Relaxed structures from a DFT study of N at the coincidence interface of Mo(110) with bcc Ta(110)

They can include metastable forms and reference structures, such as a clean host or a free molecule. Learned potentials proposed many of the starting structures, and made any amorphous part.

A slab (Mo55NTa32), relaxed in r2SCAN with the first 17 atoms held:
88
Lattice="8.1857 0 0 -2.7286 7.7175 0 0 0 35.09" pbc="T T F"
Ta 0.708 0.125 13.314
Ta 3.364 1.287 13.292
Ta 6.138 2.074 13.314
Ta 0.764 3.126 13.301
Ta 3.575 4.18 13.314
Ta 6.35 4.964 13.292
Ta 0.819 6.128 13.314
Ta 3.491 6.987 13.344
Mo 4.412 0.63 15.666
Mo 1.676 0.697 15.743
Mo 7.089 0.718 15.71
Mo 3.439 3.192 15.743
Mo 6.141 3.328 15.743
Mo -0.281 5.822 15.743
Mo 2.494 5.797 15.71
Mo 5.173 5.881 15.666
Mo 0.693 3.268 15.888
Ta 4.87 0.215 6.508
Ta 7.596 1.195 6.509
Ta 2.14 2.146 6.512
Ta 4.861 3.118 6.508
Ta -0.603 4.088 6.508
Ta 2.13 5.037 6.511
Ta 4.852 6.017 6.506
Ta -0.597 6.977 6.508
Ta 0.761 0.216 8.709
Ta 3.49 1.193 8.712
Ta 6.221 2.143 8.708
Ta 0.769 3.117 8.717
Ta 3.501 4.091 8.711
Ta 6.233 5.042 8.707
Ta 0.776 6.018 8.71
Ta 3.498 6.976 8.706
Ta 4.849 0.234 11.01
Ta 7.581 1.182 11.013
Ta 2.121 2.161 11.031
Ta 4.866 3.118 11.015
Ta -0.585 4.075 11.019
Ta 2.135 5.059 11.021
Ta 4.873 6.005 11.005
Ta -0.598 6.973 11.014
Mo 2.557 1.948 17.948
Mo 3.43 7.12 17.944
Mo -0.211 1.977 17.966
Mo 5.261 1.974 17.958
Mo 1.609 4.548 17.963
Mo -1.165 4.579 17.962
Mo 4.326 4.554 17.971
Mo -2.038 7.132 17.966
Mo 0.708 7.109 17.962
Mo 1.604 0.684 20.171
Mo 4.339 0.688 20.182
Mo 7.066 0.694 20.182
Mo 0.706 3.257 20.177
Mo 3.431 3.27 20.171
Mo 6.157 3.263 20.178
Mo -0.209 5.834 20.175
Mo 2.516 5.835 20.182
Mo 5.239 5.84 20.189
Mo -0.221 1.974 22.402
Mo 2.518 1.977 22.433
Mo 5.244 1.977 22.403
Mo -1.118 4.548 22.415
Mo 4.342 4.543 22.401
Mo 1.606 4.559 22.402
Mo -2.021 7.119 22.4
Mo 0.698 7.125 22.403
Mo 3.426 7.122 22.421
Mo 1.607 0.711 24.626
Mo 7.072 0.684 24.614
Mo 3.409 3.257 24.625
Mo 2.524 5.83 24.614
Mo 5.255 5.829 24.646
Mo 4.354 0.679 24.652
Mo 6.154 3.248 24.672
Mo 0.678 3.276 24.652
Mo -0.199 5.844 24.671
Mo 2.578 1.933 26.705
Mo 5.282 1.965 26.778
Mo 4.281 4.544 26.82
Mo 0.72 7.088 26.78
Mo 3.445 7.106 26.848
Mo -2.047 7.176 26.819
Mo -0.222 2.027 26.875
Mo 1.556 4.539 26.874
Mo -1.253 4.646 27.064
N 0.216 3.602 27.969
Mo 5.172 5.886 28.619

A slab (Mo55NTa32), relaxed in r2SCAN with the first 17 atoms held:
88
Lattice="8.1857 0 0 -2.7286 7.7175 0 0 0 35.09" pbc="T T F"
Ta 0.708 0.125 13.314
Ta 3.364 1.287 13.292
Ta 6.138 2.074 13.314
Ta 0.764 3.126 13.301
Ta 3.575 4.18 13.314
Ta 6.35 4.964 13.292
Ta 0.819 6.128 13.314
Ta 3.491 6.987 13.344
Mo 4.412 0.63 15.666
Mo 1.676 0.697 15.743
Mo 7.089 0.718 15.71
Mo 3.439 3.192 15.743
Mo 6.141 3.328 15.743
Mo -0.281 5.822 15.743
Mo 2.494 5.797 15.71
Mo 5.173 5.881 15.666
Mo 0.693 3.268 15.888
Ta 4.87 0.215 6.508
Ta 7.596 1.195 6.509
Ta 2.141 2.146 6.512
Ta 4.862 3.117 6.508
Ta -0.602 4.087 6.508
Ta 2.13 5.036 6.511
Ta 4.853 6.016 6.505
Ta -0.597 6.976 6.507
Ta 0.762 0.216 8.708
Ta 3.49 1.192 8.712
Ta 6.222 2.143 8.707
Ta 0.769 3.117 8.717
Ta 3.502 4.09 8.711
Ta 6.233 5.041 8.707
Ta 0.777 6.018 8.71
Ta 3.498 6.975 8.706
Ta 4.85 0.234 11.01
Ta 7.581 1.181 11.013
Ta 2.122 2.161 11.031
Ta 4.867 3.117 11.015
Ta -0.585 4.075 11.019
Ta 2.135 5.059 11.021
Ta 4.873 6.005 11.006
Ta -0.599 6.973 11.014
Mo 2.556 1.946 17.947
Mo 3.428 7.118 17.945
Mo -0.211 1.975 17.961
Mo 5.261 1.971 17.959
Mo 1.609 4.545 17.961
Mo -1.164 4.575 17.958
Mo 4.324 4.553 17.97
Mo -2.039 7.131 17.965
Mo 0.707 7.105 17.965
Mo 1.604 0.68 20.169
Mo 4.335 0.686 20.182
Mo 7.063 0.689 20.184
Mo 0.703 3.256 20.177
Mo 3.43 3.264 20.175
Mo 6.155 3.258 20.172
Mo -0.209 5.833 20.174
Mo 2.516 5.834 20.181
Mo 5.239 5.834 20.183
Mo -0.216 1.971 22.402
Mo 2.516 1.97 22.428
Mo 5.243 1.971 22.406
Mo -1.127 4.538 22.408
Mo 1.601 4.548 22.413
Mo 4.326 4.542 22.402
Mo -2.025 7.118 22.402
Mo 0.705 7.115 22.408
Mo 3.424 7.115 22.411
Mo 1.639 0.701 24.612
Mo 7.059 0.702 24.631
Mo 3.423 3.246 24.635
Mo 6.145 3.243 24.632
Mo 0.681 3.262 24.642
Mo 5.239 5.825 24.636
Mo 4.357 0.665 24.651
Mo -0.209 5.836 24.662
Mo 2.513 5.825 24.676
Mo 2.545 1.979 26.716
Mo -2.105 7.197 26.75
Mo 5.261 1.907 26.798
Mo -0.254 1.984 26.787
Mo 1.66 4.514 26.78
Mo -1.062 4.511 26.873
Mo 4.386 4.569 26.86
Mo 0.607 7.016 26.949
Mo 3.389 7.095 26.887
N -0.835 6.163 28.112
Mo 5.403 5.844 28.648
